Ca3W2P6 (I4/mmm)

Ca3W2P6 was built from Ca3W2N6 (C2; itself a constructed crystal) by replacing N by P.

The geometry is from r2SCAN (our DFT code, 500 eV cutoff) under symmetry constraints. Values from the hybrid HSE06 (our DFT code), PBEsol (our DFT code) and the machine-learned potential PET-OMat-S follow a separate relaxation.

Computing times, on virtual CPUs of a shared AMD EPYC server
Method | k-points | One run
r2SCAN (our DFT code) | 7×7×7 | 76 s on 1 CPU
PBEsol (our DFT code) | 7×7×7 | 45 s on 1 CPU
MS0 (VASP) | 7×7×7 | not given
LAK (VASP) | 7×7×7 | not given
HSE06 (our DFT code) | 7×7×7 | 66 s on 12 CPUs
PET-OMat-S | n/a | under 1 s on 1 CPU
One run is the wall time to compute the 11-atom cell from scratch, at fixed geometry with those k-points, plus any analysis of its bands, orbitals and charges, which differs between methods.

A machine-learned potential finds that this structure, once disturbed, distorts and gains at least 75 meV per atom. The formation energy's elemental references include orthorhombic P. HSE06 tends to make a metal's bands too wide and its moments too large, so a GGA is often nearer to measurement. The density of states is a broadened average over interpolated bands, and can be 20% or more from the value at the Fermi level itself.

The crystal is tetragonal (I4/mmm). Its primitive cell in fractional coordinates:
a, b, c = 4.531, 4.531, 12.456 Å; α, β, γ = 100.48°, 100.48°, 90°
P 0.9163 0.4217 0.8325
P 0.0837 0.5891 0.1675
P 0.4163 0.9217 0.8325
P 0.5837 0.0891 0.1675
P 0.293 0.2984 0.586
P 0.707 0.7124 0.414
Ca 0 0.0054 0
Ca 0.8263 0.8317 0.6527
Ca 0.1737 0.1791 0.3473
W 0.385 0.3904 0.7701
W 0.615 0.6204 0.2299

Method | Formation energy (eV/atom) | Volume per atom (Å³) | Density of states within 0.4 eV of E_F (states/eV per atom) | Highest phonon at Γ (cm⁻¹)
r2SCAN | −0.617 | 22.47 | 0.48 | 486
HSE06 | −0.506 | 22.41 | 0.43 | 498
PBEsol | −0.523 | 21.77 | 0.51 | 474
PET-OMat-S | −0.517 | 22.55 | n/a | 468

It has no band gap in r2SCAN, and the states at the Fermi level are mainly P p and W d. It has none in HSE06 either.

At 0 K, r2SCAN finds it unstable, with imaginary vibration at the zone centre (down to 169i cm⁻¹).